Relaxed structures: Fr2NaFeCl6

In Fr2NaFeCl6, one Fe atom in 4 was replaced by Mg or Ti. All runs used one cell of 40 atoms, in which the atoms and the lattice relaxed.

Fr2NaFeCl6 (Fm-3m), spin-polarized, relaxed in r2SCAN:
{"group": "Fm-3m", "cell": {"a": 10.452}, "sites": [["Cl", "24e", 0, 0, 0.2696], ["Fe", "4b", 0, 0, 0.5], ["Fr", "8c", 0.25, 0.25, 0.25], ["Na", "4a", 0, 0, 0]]}

Mg substituting for Fe in Fr2NaFeCl6 (Fm-3m), 1 in 4, spin-polarized, relaxed in r2SCAN:
{"group": "Pm-3m", "cell": {"a": 10.475}, "sites": [["Cl", "6e", 0, 0, 0.2698], ["Cl", "6f", 0.259, 0.5, 0.5], ["Cl", "12h", 0, 0.2272, 0.5], ["Fe", "3d", 0, 0, 0.5], ["Fr", "8g", 0.2519, 0.2519, 0.2519], ["Mg", "1b", 0.5, 0.5, 0.5], ["Na", "1a", 0, 0, 0], ["Na", "3c", 0, 0.5, 0.5]]}

Mg substituting for Fe in Fr2NaFeCl6 (Fm-3m), 1 in 4, spin-polarized, relaxed in PBEsol:
{"group": "Pm-3m", "cell": {"a": 10.357}, "sites": [["Cl", "6e", 0, 0, 0.2705], ["Cl", "6f", 0.2574, 0.5, 0.5], ["Cl", "12h", 0, 0.2264, 0.5], ["Fe", "3d", 0, 0, 0.5], ["Fr", "8g", 0.2544, 0.2544, 0.2544], ["Mg", "1b", 0.5, 0.5, 0.5], ["Na", "1a", 0, 0, 0], ["Na", "3c", 0, 0.5, 0.5]]}

Ti substituting for Fe in Fr2NaFeCl6 (Fm-3m), 1 in 4, spin-polarized, relaxed in r2SCAN:
{"group": "Pm-3m", "cell": {"a": 10.465}, "sites": [["Cl", "6e", 0, 0, 0.2684], ["Cl", "6f", 0.2735, 0.5, 0.5], ["Cl", "12h", 0, 0.2326, 0.5], ["Fe", "3d", 0, 0, 0.5], ["Fr", "8g", 0.2453, 0.2453, 0.2453], ["Na", "1a", 0, 0, 0], ["Na", "3c", 0, 0.5, 0.5], ["Ti", "1b", 0.5, 0.5, 0.5]]}

Ti substituting for Fe in Fr2NaFeCl6 (Fm-3m), 1 in 4, spin-polarized, relaxed in PBEsol:
{"group": "Pm-3m", "cell": {"a": 10.344}, "sites": [["Cl", "6e", 0, 0, 0.2685], ["Cl", "6f", 0.2737, 0.5, 0.5], ["Cl", "12h", 0, 0.2331, 0.5], ["Fe", "3d", 0, 0, 0.5], ["Fr", "8g", 0.2445, 0.2445, 0.2445], ["Na", "1a", 0, 0, 0], ["Na", "3c", 0, 0.5, 0.5], ["Ti", "1b", 0.5, 0.5, 0.5]]}
